Relaxed surfaces of Y4MnS7 (Cm)

Miller indices refer to the conventional cell with roughly a = 12.6 Å, b = 3.8 Å, c = 11.5 Å, beta = 105.2°. A slab's termination, or an adsorbate's site, needn't be the most stable one. Unless it was free, the lattice is the bulk crystal's, which may come from another functional.

A (31-1) slab (6 Mn, 42 S and 24 Y atoms), relaxed in RPBE with the first 24 atoms held:
72
Lattice="8.5732 0 0 1.1132 22.4417 0 0 0 22.855" pbc="T T F"
S 1.442 8.648 10.487
S 6.285 19.869 10.487
Y 7.3 8.744 10.623
Y 3.57 19.965 10.623
S 4.911 7.141 10.937
S 1.181 18.362 10.937
Mn 2.372 6.382 11.17
S 4.985 10.497 11.242
Mn 7.215 17.603 11.17
S 1.255 21.717 11.242
S 8.384 5.668 11.394
Y 2.296 11.017 11.433
S 4.654 16.889 11.394
Y 7.139 22.238 11.433
Y 5.882 4.707 11.649
Y 2.152 15.928 11.649
S 3.364 0.432 11.656
S 8.207 11.652 11.656
S 3.199 3.897 11.751
S 8.042 15.118 11.751
Y 1.005 1.976 12.22
Y 5.849 13.196 12.22
S 6.864 2.22 12.368
S 3.134 13.44 12.368
S 3.984 8.887 7.331
S 8.827 20.108 7.331
Y 1.341 8.912 7.978
Y 6.184 20.132 7.978
S 7.455 7.382 8.158
S 3.725 18.602 8.158
S 7.61 10.717 8.389
S 3.88 21.938 8.389
S 2.269 6.046 8.476
Mn 4.677 6.738 8.473
S 7.112 17.267 8.476
Mn 0.947 17.959 8.473
Y 4.917 11.056 8.607
Y 1.187 22.277 8.607
S 5.969 0.489 8.801
S 2.239 11.709 8.801
S 5.65 4.21 8.946
Y 8.428 5.01 8.859
S 1.92 15.431 8.946
Y 4.698 16.23 8.859
S 0.964 2.41 9.31
S 5.807 13.631 9.31
Y 3.697 2.004 9.401
Y 8.54 13.225 9.401
Y 4.676 8.315 13.377
Y 9.519 19.536 13.377
S 7.446 8.475 13.495
S 3.716 19.696 13.495
Mn 8.536 6.141 13.778
S 2.345 6.849 13.771
Mn 4.806 17.362 13.778
S 7.188 18.07 13.771
S 2.445 10.362 14.114
S 7.288 21.583 14.114
S 5.604 5.711 14.194
S 1.874 16.932 14.194
Y 8.32 10.992 14.259
Y 4.59 22.213 14.259
Y 3.258 4.36 14.384
Y 8.101 15.581 14.384
S 0.888 0.338 14.506
S 0.548 3.771 14.549
S 5.731 11.559 14.506
S 5.391 14.992 14.549
Y 7.068 1.656 14.861
Y 3.338 12.876 14.861
S 4.454 2.067 15.463
S 0.724 13.287 15.463

A (31-1) slab (6 Mn, 42 S and 24 Y atoms), relaxed in RPBE with the first 44 atoms held:
72
Lattice="8.5732 0 0 1.1132 22.4417 0 0 0 22.855" pbc="T T F"
S 3.984 8.887 6.081
S 8.827 20.108 6.081
Y 1.341 8.912 6.728
Y 6.184 20.132 6.728
S 7.455 7.382 6.908
S 3.725 18.602 6.908
S 7.61 10.717 7.139
S 3.88 21.938 7.139
S 2.269 6.046 7.226
Mn 4.677 6.738 7.223
S 7.112 17.267 7.226
Mn 0.947 17.959 7.223
Y 4.917 11.056 7.357
Y 1.187 22.277 7.357
S 5.969 0.489 7.551
Y 8.428 5.01 7.609
S 2.239 11.709 7.551
Y 4.698 16.23 7.609
S 5.65 4.21 7.696
S 1.92 15.431 7.696
S 0.964 2.41 8.06
S 5.807 13.631 8.06
Y 3.697 2.004 8.151
Y 8.54 13.225 8.151
S 1.442 8.648 9.237
S 6.285 19.869 9.237
Y 7.3 8.744 9.373
Y 3.57 19.965 9.373
S 4.911 7.141 9.687
S 1.181 18.362 9.687
Mn 2.372 6.382 9.92
Mn 7.215 17.603 9.92
S 4.985 10.497 9.992
S 1.255 21.717 9.992
S 8.384 5.668 10.144
S 4.654 16.889 10.144
Y 2.296 11.017 10.183
Y 7.139 22.238 10.183
S 3.364 0.432 10.406
Y 5.882 4.707 10.399
S 8.207 11.652 10.406
Y 2.152 15.928 10.399
S 3.199 3.897 10.501
S 8.042 15.118 10.501
Y 1.03 2.03 10.882
S 6.878 2.254 10.91
Y 5.873 13.251 10.882
S 3.148 13.475 10.91
Y 4.658 8.322 12.106
Y 9.501 19.543 12.106
S 7.423 8.506 12.261
S 3.693 19.727 12.261
Mn 8.512 6.193 12.519
S 2.328 6.882 12.508
Mn 4.782 17.414 12.519
S 7.171 18.102 12.508
S 5.583 5.717 12.935
S 2.445 10.425 12.85
S 1.853 16.938 12.935
S 7.288 21.646 12.85
Y 8.3 11.037 13.005
Y 4.57 22.258 13.005
Y 3.227 4.391 13.126
Y 8.071 15.612 13.126
S 0.889 0.449 13.208
S 5.732 11.67 13.208
S 0.5 3.837 13.258
S 5.343 15.058 13.258
Y 7.056 1.763 13.472
Y 3.326 12.984 13.472
S 4.457 2.122 14.167
S 0.727 13.343 14.167

A (31-1) slab with H added as an adsorbate (1 H, 6 Mn, 42 S and 24 Y atoms, net moment 1 μB), relaxed in RPBE with the first 44 atoms held:
73
Lattice="8.5732 0 0 1.1132 22.4417 0 0 0 22.855" pbc="T T F"
S 3.984 8.887 6.081
S 8.827 20.108 6.081
Y 1.341 8.912 6.728
Y 6.184 20.132 6.728
S 7.455 7.382 6.908
S 3.725 18.602 6.908
S 7.61 10.717 7.139
S 3.88 21.938 7.139
S 2.269 6.046 7.226
Mn 4.677 6.738 7.223
S 7.112 17.267 7.226
Mn 0.947 17.959 7.223
Y 4.917 11.056 7.357
Y 1.187 22.277 7.357
S 5.969 0.489 7.551
Y 8.428 5.01 7.609
S 2.239 11.709 7.551
Y 4.698 16.23 7.609
S 5.65 4.21 7.696
S 1.92 15.431 7.696
S 0.964 2.41 8.06
S 5.807 13.631 8.06
Y 3.697 2.004 8.151
Y 8.54 13.225 8.151
S 1.442 8.648 9.237
S 6.285 19.869 9.237
Y 7.3 8.744 9.373
Y 3.57 19.965 9.373
S 4.911 7.141 9.687
S 1.181 18.362 9.687
Mn 2.372 6.382 9.92
Mn 7.215 17.603 9.92
S 4.985 10.497 9.992
S 1.255 21.717 9.992
S 8.384 5.668 10.144
S 4.654 16.889 10.144
Y 2.296 11.017 10.183
Y 7.139 22.238 10.183
S 3.364 0.432 10.406
Y 5.882 4.707 10.399
S 8.207 11.652 10.406
Y 2.152 15.928 10.399
S 3.199 3.897 10.501
S 8.042 15.118 10.501
Y 1.027 2.056 10.871
S 6.87 2.253 10.898
Y 5.873 13.244 10.884
S 3.148 13.474 10.912
Y 4.657 8.307 12.101
Y 9.488 19.517 12.101
S 7.441 8.473 12.226
S 3.677 19.737 12.271
S 2.33 6.887 12.459
Mn 4.766 17.413 12.524
S 7.16 18.094 12.512
Mn 8.517 6.224 12.56
S 2.447 10.416 12.847
S 5.541 5.714 12.916
S 1.852 16.933 12.937
S 7.291 21.655 12.853
Y 8.307 11.017 13.005
Y 4.567 22.276 13.005
Y 3.222 4.398 13.119
Y 8.07 15.602 13.126
S 0.91 0.544 13.231
S 0.475 3.887 13.196
S 5.74 11.645 13.205
S 5.343 15.044 13.255
Y 7.041 1.778 13.461
Y 3.33 12.969 13.472
H 8.34 6.472 14.11
S 4.454 2.132 14.171
S 0.728 13.33 14.157

A (31-1) slab with H added as an adsorbate (1 H, 6 Mn, 42 S and 24 Y atoms, net moment 1 μB), relaxed in RPBE with the first 42 atoms held:
73
Lattice="8.5732 0 0 1.1132 22.4417 0 0 0 22.855" pbc="T T F"
S 4.454 2.067 6.142
S 0.724 13.287 6.142
Y 7.068 1.656 6.744
Y 3.338 12.876 6.744
S 0.888 0.338 7.099
S 0.548 3.771 7.056
S 5.731 11.559 7.099
S 5.391 14.992 7.056
Y 3.258 4.36 7.221
Y 8.101 15.581 7.221
Y 8.32 10.992 7.346
Y 4.59 22.213 7.346
S 5.604 5.711 7.411
S 1.874 16.932 7.411
S 2.445 10.362 7.491
S 7.288 21.583 7.491
Mn 8.536 6.141 7.827
S 2.345 6.849 7.834
Mn 4.806 17.362 7.827
S 7.188 18.07 7.834
S 7.446 8.475 8.11
S 3.716 19.696 8.11
Y 4.676 8.315 8.228
Y 9.519 19.536 8.228
S 6.864 2.22 9.237
S 3.134 13.44 9.237
Y 1.005 1.976 9.385
Y 5.849 13.196 9.385
S 3.364 0.432 9.949
S 3.199 3.897 9.854
S 8.207 11.652 9.949
S 8.042 15.118 9.854
Y 5.882 4.707 9.956
Y 2.152 15.928 9.956
S 8.384 5.668 10.211
Y 2.296 11.017 10.172
S 4.654 16.889 10.211
Y 7.139 22.238 10.172
Mn 2.372 6.382 10.435
S 4.985 10.497 10.363
Mn 7.215 17.603 10.435
S 1.255 21.717 10.363
S 1.198 18.411 10.635
S 4.933 7.179 10.668
S 1.418 8.635 10.776
S 6.256 19.857 10.808
Y 7.292 8.797 10.948
Y 3.558 20.036 10.939
Y 3.685 1.997 12.189
Y 8.547 13.216 12.191
S 0.975 2.422 12.314
S 5.832 13.65 12.311
S 5.647 4.26 12.67
Y 8.436 5.027 12.727
S 1.931 15.448 12.668
Y 4.698 16.243 12.726
S 5.978 0.472 12.783
S 2.267 11.667 12.797
S 2.287 6.066 12.987
Y 4.963 11.073 12.966
S 7.13 17.309 13.031
Y 1.208 22.288 12.986
Mn 0.988 17.954 13.073
Mn 4.702 6.627 13.15
S 7.644 10.723 13.165
S 3.9 21.935 13.164
S 7.604 7.437 13.382
Y 1.427 8.841 13.375
S 3.794 18.635 13.395
Y 6.246 20.08 13.408
S 4.071 8.791 14.076
S 8.86 20.085 14.19
H 4.883 6.184 14.654

A (31-1) slab with H added as an adsorbate (1 H, 6 Mn, 42 S and 24 Y atoms), relaxed in RPBE with the first 42 atoms held:
73
Lattice="8.5732 0 0 1.1132 22.4417 0 0 0 22.855" pbc="T T F"
S 4.454 2.067 6.142
S 0.724 13.287 6.142
Y 7.068 1.656 6.744
Y 3.338 12.876 6.744
S 0.888 0.338 7.099
S 0.548 3.771 7.056
S 5.731 11.559 7.099
S 5.391 14.992 7.056
Y 3.258 4.36 7.221
Y 8.101 15.581 7.221
Y 8.32 10.992 7.346
Y 4.59 22.213 7.346
S 5.604 5.711 7.411
S 1.874 16.932 7.411
S 2.445 10.362 7.491
S 7.288 21.583 7.491
Mn 8.536 6.141 7.827
S 2.345 6.849 7.834
Mn 4.806 17.362 7.827
S 7.188 18.07 7.834
S 7.446 8.475 8.11
S 3.716 19.696 8.11
Y 4.676 8.315 8.228
Y 9.519 19.536 8.228
S 6.864 2.22 9.237
S 3.134 13.44 9.237
Y 1.005 1.976 9.385
Y 5.849 13.196 9.385
S 3.364 0.432 9.949
S 3.199 3.897 9.854
S 8.207 11.652 9.949
S 8.042 15.118 9.854
Y 5.882 4.707 9.956
Y 2.152 15.928 9.956
S 8.384 5.668 10.211
Y 2.296 11.017 10.172
S 4.654 16.889 10.211
Y 7.139 22.238 10.172
Mn 2.372 6.382 10.435
S 4.985 10.497 10.363
Mn 7.215 17.603 10.435
S 1.255 21.717 10.363
S 1.194 18.409 10.642
S 4.904 7.193 10.672
S 6.254 19.857 10.814
S 1.401 8.631 10.856
Y 7.267 8.85 10.889
Y 3.555 20.045 10.927
Y 8.589 13.228 12.146
Y 3.678 1.924 12.189
S 0.972 2.428 12.35
S 5.859 13.712 12.331
S 5.704 4.169 12.687
Y 8.48 4.997 12.713
S 1.938 15.429 12.67
Y 4.679 16.289 12.731
S 5.976 0.451 12.803
Y 4.99 11.266 12.884
S 2.257 11.62 12.85
Mn 4.809 6.456 13.001
Y 1.192 22.278 12.984
S 2.298 6.147 13.123
S 7.124 17.318 13.051
Mn 0.98 17.969 13.078
S 7.607 10.703 13.199
S 3.889 21.926 13.185
S 7.465 7.376 13.412
Y 1.229 8.873 13.419
S 3.769 18.654 13.409
Y 6.246 20.085 13.411
S 4.067 8.864 14.22
S 8.855 20.084 14.215
H 4.408 8.871 15.527

A (31-1) slab with H added as an adsorbate (1 H, 6 Mn, 42 S and 24 Y atoms, net moment 1 μB), relaxed in RPBE with the first 42 atoms held:
73
Lattice="8.5732 0 0 1.1132 22.4417 0 0 0 22.855" pbc="T T F"
S 4.454 2.067 6.142
S 0.724 13.287 6.142
Y 7.068 1.656 6.744
Y 3.338 12.876 6.744
S 0.888 0.338 7.099
S 0.548 3.771 7.056
S 5.731 11.559 7.099
S 5.391 14.992 7.056
Y 3.258 4.36 7.221
Y 8.101 15.581 7.221
Y 8.32 10.992 7.346
Y 4.59 22.213 7.346
S 5.604 5.711 7.411
S 1.874 16.932 7.411
S 2.445 10.362 7.491
S 7.288 21.583 7.491
Mn 8.536 6.141 7.827
S 2.345 6.849 7.834
Mn 4.806 17.362 7.827
S 7.188 18.07 7.834
S 7.446 8.475 8.11
S 3.716 19.696 8.11
Y 4.676 8.315 8.228
Y 9.519 19.536 8.228
S 6.864 2.22 9.237
S 3.134 13.44 9.237
Y 1.005 1.976 9.385
Y 5.849 13.196 9.385
S 3.364 0.432 9.949
S 3.199 3.897 9.854
S 8.207 11.652 9.949
S 8.042 15.118 9.854
Y 5.882 4.707 9.956
Y 2.152 15.928 9.956
S 8.384 5.668 10.211
Y 2.296 11.017 10.172
S 4.654 16.889 10.211
Y 7.139 22.238 10.172
Mn 2.372 6.382 10.435
S 4.985 10.497 10.363
Mn 7.215 17.603 10.435
S 1.255 21.717 10.363
S 4.931 7.188 10.632
S 1.177 18.368 10.656
S 1.417 8.627 10.794
Y 7.295 8.807 10.943
S 6.227 19.875 10.861
Y 3.496 20.03 11.018
Y 3.698 2.043 12.169
Y 8.62 13.208 12.189
S 0.965 2.399 12.303
S 5.902 13.671 12.361
S 2.134 15.168 12.535
H 1.673 20.103 12.576
S 5.659 4.227 12.663
Y 8.439 5.011 12.722
Y 4.661 16.191 12.713
S 5.967 0.505 12.761
S 2.265 11.596 12.804
Mn 9.197 18.852 12.915
S 2.303 6.063 13.023
Y 4.967 11.066 12.989
S 7.306 17.486 13.033
Y 1.193 22.261 13
Mn 4.744 6.73 13.074
S 7.654 10.69 13.154
S 3.888 21.989 13.221
S 7.536 7.396 13.395
Y 1.429 8.842 13.399
S 3.881 18.602 13.474
Y 6.091 20.217 13.467
S 4.053 8.846 14.184
S 8.612 20.318 14.576

A (31-1) slab (6 Mn, 42 S and 24 Y atoms), relaxed in RPBE with the first 44 atoms held:
72
Lattice="8.5732 0 0 1.1132 22.4417 0 0 0 22.855" pbc="T T F"
S 3.984 8.887 6.081
S 8.827 20.108 6.081
Y 1.341 8.912 6.728
Y 6.184 20.132 6.728
S 7.455 7.382 6.908
S 3.725 18.602 6.908
S 7.61 10.717 7.139
S 3.88 21.938 7.139
S 2.269 6.046 7.226
Mn 4.677 6.738 7.223
S 7.112 17.267 7.226
Mn 0.947 17.959 7.223
Y 4.917 11.056 7.357
Y 1.187 22.277 7.357
S 5.969 0.489 7.551
Y 8.428 5.01 7.609
S 2.239 11.709 7.551
Y 4.698 16.23 7.609
S 5.65 4.21 7.696
S 1.92 15.431 7.696
S 0.964 2.41 8.06
S 5.807 13.631 8.06
Y 3.697 2.004 8.151
Y 8.54 13.225 8.151
S 1.442 8.648 9.237
S 6.285 19.869 9.237
Y 7.3 8.744 9.373
Y 3.57 19.965 9.373
S 4.911 7.141 9.687
S 1.181 18.362 9.687
Mn 2.372 6.382 9.92
Mn 7.215 17.603 9.92
S 4.985 10.497 9.992
S 1.255 21.717 9.992
S 8.384 5.668 10.144
S 4.654 16.889 10.144
Y 2.296 11.017 10.183
Y 7.139 22.238 10.183
S 3.364 0.432 10.406
Y 5.882 4.707 10.399
S 8.207 11.652 10.406
Y 2.152 15.928 10.399
S 3.199 3.897 10.501
S 8.042 15.118 10.501
S 6.912 2.244 10.748
S 3.183 13.464 10.747
Y 1.036 2.022 10.905
Y 5.88 13.239 10.909
Y 4.617 8.842 12.125
Y 9.46 20.061 12.125
S 7.323 8.361 12.343
S 3.593 19.583 12.35
Mn 8.786 6.124 12.493
Mn 5.05 17.345 12.493
S 2.598 6.855 12.593
S 7.435 18.078 12.59
S 2.364 10.493 12.811
S 7.208 21.713 12.811
Y 8.198 10.924 12.993
Y 4.466 22.144 12.992
S 0.722 0.287 13.142
S 5.945 4.778 13.109
S 5.565 11.51 13.142
S 2.216 16.004 13.107
S 0.651 3.728 13.208
Y 3.334 4.238 13.166
S 5.496 14.946 13.207
Y 8.176 15.462 13.165
Y 6.826 2.089 13.367
Y 3.093 13.311 13.366
S 4.241 1.906 14.275
S 9.084 13.13 14.27

A (31-1) slab (6 Mn, 42 S and 24 Y atoms), relaxed in RPBE with the first 42 atoms held:
72
Lattice="8.5732 0 0 1.1132 22.4417 0 0 0 22.855" pbc="T T F"
S 4.454 2.067 6.142
S 0.724 13.287 6.142
Y 7.068 1.656 6.744
Y 3.338 12.876 6.744
S 0.888 0.338 7.099
S 0.548 3.771 7.056
S 5.731 11.559 7.099
S 5.391 14.992 7.056
Y 3.258 4.36 7.221
Y 8.101 15.581 7.221
Y 8.32 10.992 7.346
Y 4.59 22.213 7.346
S 5.604 5.711 7.411
S 1.874 16.932 7.411
S 2.445 10.362 7.491
S 7.288 21.583 7.491
Mn 8.536 6.141 7.827
S 2.345 6.849 7.834
Mn 4.806 17.362 7.827
S 7.188 18.07 7.834
S 7.446 8.475 8.11
S 3.716 19.696 8.11
Y 4.676 8.315 8.228
Y 9.519 19.536 8.228
S 6.864 2.22 9.237
S 3.134 13.44 9.237
Y 1.005 1.976 9.385
Y 5.849 13.196 9.385
S 3.364 0.432 9.949
S 3.199 3.897 9.854
S 8.207 11.652 9.949
S 8.042 15.118 9.854
Y 5.882 4.707 9.956
Y 2.152 15.928 9.956
S 8.384 5.668 10.211
Y 2.296 11.017 10.172
S 4.654 16.889 10.211
Y 7.139 22.238 10.172
Mn 2.372 6.382 10.435
S 4.985 10.497 10.363
Mn 7.215 17.603 10.435
S 1.255 21.717 10.363
S 4.929 7.19 10.633
S 1.199 18.41 10.634
S 1.414 8.635 10.805
S 6.257 19.856 10.807
Y 7.289 8.814 10.94
Y 3.557 20.037 10.94
Y 3.698 1.999 12.189
Y 8.542 13.221 12.189
S 0.982 2.426 12.317
S 5.826 13.646 12.318
S 5.664 4.235 12.668
Y 8.43 5.023 12.726
S 1.935 15.452 12.666
Y 4.703 16.239 12.726
S 5.978 0.462 12.784
S 2.249 11.68 12.785
S 2.291 6.089 13.029
Y 4.942 11.065 12.986
S 7.134 17.31 13.032
Y 1.209 22.289 12.988
Mn 4.726 6.735 13.072
Mn 1.002 17.963 13.077
S 7.632 10.715 13.164
S 3.902 21.935 13.165
S 7.526 7.415 13.396
Y 1.41 8.86 13.406
S 3.79 18.632 13.396
Y 6.249 20.081 13.407
S 4.023 8.86 14.191
S 8.862 20.087 14.193

A (31-1) slab (8 Mn, 56 S and 32 Y atoms), relaxed in r2SCAN with the first 44 atoms held:
96
Lattice="8.4844 0 0 1.0929 22.1969 0 0 0 25.5704" pbc="T T F"
Y 7.208 8.696 10.588
Y 3.513 19.795 10.588
S 4.868 7.072 10.917
S 1.172 18.171 10.917
Mn 2.351 6.303 11.146
Mn 7.14 17.401 11.146
S 4.917 10.392 11.198
S 1.222 21.49 11.198
S 8.338 5.532 11.392
Y 2.249 10.897 11.38
S 4.642 16.63 11.392
Y 7.037 21.995 11.38
S 3.305 0.424 11.596
Y 5.827 4.65 11.619
S 8.093 11.522 11.596
Y 2.132 15.749 11.619
S 3.175 3.843 11.722
S 7.964 14.942 11.722
Y 0.981 1.987 12.167
Y 5.769 13.085 12.167
S 6.771 2.192 12.304
S 3.075 13.29 12.304
S 7.346 8.344 13.267
S 3.65 19.443 13.267
Y 4.648 8.496 13.396
Y 9.436 19.595 13.396
S 2.307 6.872 13.725
S 7.096 17.971 13.725
Mn 8.275 6.103 13.954
S 2.357 10.192 14.007
Mn 4.579 17.201 13.954
S 7.145 21.29 14.007
S 5.777 5.332 14.2
Y 8.172 10.696 14.188
S 2.081 16.43 14.2
Y 4.477 21.795 14.188
S 0.744 0.224 14.405
Y 3.267 4.45 14.427
S 5.533 11.322 14.405
Y 8.055 15.548 14.427
S 0.614 3.643 14.53
S 5.403 14.742 14.53
Y 6.904 1.786 14.976
Y 3.209 12.885 14.976
S 3.991 8.737 7.412
S 8.78 19.836 7.412
S 7.415 7.278 8.192
Y 1.393 8.727 8.154
S 3.719 18.377 8.192
Y 6.181 19.826 8.154
S 7.544 10.577 8.401
S 3.848 21.675 8.401
S 2.273 5.985 8.544
Mn 4.743 6.613 8.495
S 7.062 17.083 8.544
Mn 1.048 17.711 8.495
Y 4.878 10.937 8.571
Y 1.182 22.035 8.571
S 5.911 0.428 8.792
S 2.215 11.527 8.792
S 5.62 4.122 8.93
Y 8.356 4.914 8.878
S 1.924 15.22 8.93
Y 4.661 16.012 8.878
S 0.953 2.374 9.317
S 5.742 13.473 9.317
Y 3.667 2.001 9.403
Y 8.456 13.1 9.403
S 1.402 8.524 10.739
S 6.19 19.622 10.739
S 4.23 2.009 14.825
S 9.019 13.107 14.825
Y 1.976 8.53 16.121
Y 6.765 19.629 16.121
S 4.683 8.084 16.299
S 0.987 19.182 16.299
Mn 5.974 5.816 16.549
Mn 2.278 16.914 16.549
S 8.446 6.592 16.571
S 4.75 17.69 16.571
S 8.233 10.172 16.795
S 4.538 21.271 16.795
Y 5.533 10.601 16.985
Y 1.838 21.699 16.985
S 3.366 4.588 17.106
S 8.155 15.686 17.106
S 6.603 0.052 17.188
Y 0.737 4.045 17.174
S 2.908 11.15 17.188
Y 5.525 15.143 17.174
S 6.58 3.458 17.254
S 2.884 14.557 17.254
Y 4.207 1.833 17.413
Y 8.996 12.931 17.413
S 1.622 1.714 18.235
S 6.41 12.813 18.235

A (101) slab (6 Mn, 42 S and 24 Y atoms), relaxed in r2SCAN with the first 24 atoms held:
72
Lattice="7.6116 0 0 3.8058 19.1004 0 0 0 25.6705" pbc="T T F"
S 5.709 17.996 11.288
S 9.514 17.996 11.288
S 3.806 2.354 11.522
S 7.612 2.354 11.522
S 3.806 5.85 12.037
S 7.612 5.85 12.037
Y 1.903 7.823 12.463
Y 5.709 7.823 12.463
S 3.806 9.679 12.723
S 7.612 9.679 12.723
Y 1.903 3.788 12.805
Y 5.709 3.788 12.805
Y 3.806 0.023 12.874
Y 7.612 0.023 12.874
Y 5.709 15.346 12.95
Y 9.514 15.346 12.95
Mn 5.709 11.456 13.064
Mn 9.514 11.456 13.064
S 3.806 13.253 13.421
S 7.612 13.253 13.421
S 3.806 16.814 14.192
S 7.612 16.814 14.192
S 1.903 1.253 14.383
S 5.709 1.253 14.383
S 5.709 16.352 7.815
S 9.515 16.352 7.815
S 3.804 12.355 7.892
S 7.609 12.355 7.892
S 1.904 0.86 8.429
S 5.71 0.86 8.429
Y 3.807 2.629 8.898
Y 7.613 2.629 8.898
S 1.905 4.682 8.907
S 5.71 4.682 8.907
Y 5.707 13.947 8.978
Y 9.512 13.947 8.978
Y 3.806 17.579 9.168
Y 7.611 17.579 9.168
Mn 3.807 6.256 9.577
Mn 7.613 6.256 9.577
S 1.9 8.23 9.645
S 5.705 8.23 9.645
Y 3.802 10.412 9.651
Y 7.608 10.412 9.651
S 3.805 15.147 10.711
S 7.611 15.147 10.711
S 5.705 11.848 10.754
S 9.511 11.848 10.754
S 3.783 4.165 14.942
S 7.588 4.165 14.942
S 1.871 7.348 14.965
S 5.677 7.348 14.965
Y 3.772 8.803 16.041
Y 7.578 8.803 16.041
S 5.663 10.894 16.017
S 9.469 10.894 16.017
Y 3.732 13.018 16.039
Y 7.538 13.018 16.039
Mn 5.081 17.153 16.435
Mn 8.887 17.153 16.435
Y 3.765 1.719 16.508
Y 7.571 1.719 16.508
S 5.632 14.678 16.584
S 9.438 14.678 16.584
Y 1.878 5.278 16.758
Y 5.683 5.278 16.758
S 6.993 18.322 17.255
S 10.798 18.322 17.255
S 3.779 6.886 17.817
S 7.585 6.886 17.817
S 1.868 2.904 17.893
S 5.673 2.904 17.893

A (510) slab (6 Mn, 42 S and 24 Y atoms), relaxed in r2SCAN with the first 29 atoms held:
72
Lattice="11.3983 0 0 -1.6584 11.3522 0 0 0 27.4475" pbc="T T F"
Y 0.072 4.712 11.482
Y 4.95 2.052 11.59
S 8.966 5.629 11.623
Y 1.585 8.833 11.737
Mn 6.471 6.434 11.774
S 3.963 7.244 11.947
S 2.585 0.521 12.071
S -1.058 8.799 12.311
Y 11.383 0.005 12.687
S 10.768 2.604 13.052
S 5.858 4.288 13.215
S 7.103 10.968 13.307
Y 3.249 5.176 13.526
Y 8.127 2.516 13.634
S 0.744 6.093 13.666
Mn 9.648 6.898 13.818
Y 4.762 9.297 13.781
S 7.139 7.708 13.99
S 5.762 0.985 14.115
S 2.118 9.263 14.355
Y 3.161 0.469 14.73
S 2.546 3.068 15.096
S 9.035 4.752 15.258
S 0.54 0.08 15.35
Y 6.425 5.64 15.57
Y -0.095 2.98 15.678
S 3.921 6.557 15.71
Y 7.939 9.761 15.825
Mn 1.427 7.362 15.862
S 8.916 6.706 7.859
S 5.92 10.428 7.949
S 3.618 7.696 8.079
Mn -0.373 5.732 8.253
Y 6.237 7.76 8.269
Y 3.338 10.372 8.639
S 4.322 1.624 8.897
S 10.867 3.524 8.998
S 0.718 10.029 9.149
Y 8.258 4.386 9.494
S 5.817 5.313 9.489
Y 1.833 1.348 9.655
Y 9.841 8.609 9.775
Mn 3.446 6.06 9.857
S 0.782 6.831 9.924
S 10.851 0.005 10.003
Y 6.57 10.991 10.493
S 7.221 8.435 10.568
S 7.574 2.222 10.919
S 2.695 3.876 11.077
S 3.928 10.508 11.231
S -1.133 8.142 16.037
S 8.884 1.459 16.16
S 5.341 9.736 16.379
S 5.576 3.457 16.855
Y 6.241 0.889 16.957
S 0.779 5.214 17.249
S 3.607 0.484 17.392
Mn 4.658 7.81 17.614
Y 2.943 3.175 17.729
Y 9.576 6.223 17.897
Y -0.36 10.138 17.864
S 6.835 6.66 18.04
S 2.411 8.523 18.038
S 0.658 1.866 18.225
S 8.454 10.231 18.42
Y 9.474 1.481 18.749
Y 6.448 4.1 19.22
Y 1.649 6.5 19.345
S 9.113 4.115 19.413
S 6.872 1.43 19.457
S -0.591 7.82 19.617
S 3.769 4.813 19.726

A (001) slab (2 Mn, 14 S and 8 Y atoms), relaxed in r2SCAN with the first 8 atoms held:
24
Lattice="6.5588 0 0 -2.2083 7.2842 0 0 0 24.9346" pbc="T T F"
S 0.598 2.17 10.701
S -0.506 5.812 10.701
Y 5.255 3.582 12.301
Y 4.151 7.224 12.301
S 3.977 1.206 12.515
S 2.873 4.848 12.515
S 0.431 2.119 14.121
S -0.674 5.761 14.121
S 1.779 0.54 7.55
S 0.675 4.182 7.55
Y -0.342 1.885 8.268
Y -1.446 5.527 8.268
S 4.035 3.212 9.22
S 2.931 6.854 9.22
Y 2.941 0.892 10.05
Y 1.836 4.534 10.05
Y 2.678 0.812 15.159
Y 1.574 4.454 15.159
S 3.82 3.146 15.72
S 2.715 6.788 15.72
Mn 5.979 1.813 16.406
Mn 4.875 5.455 16.406
S 1.157 0.351 17.255
S 0.053 3.993 17.255
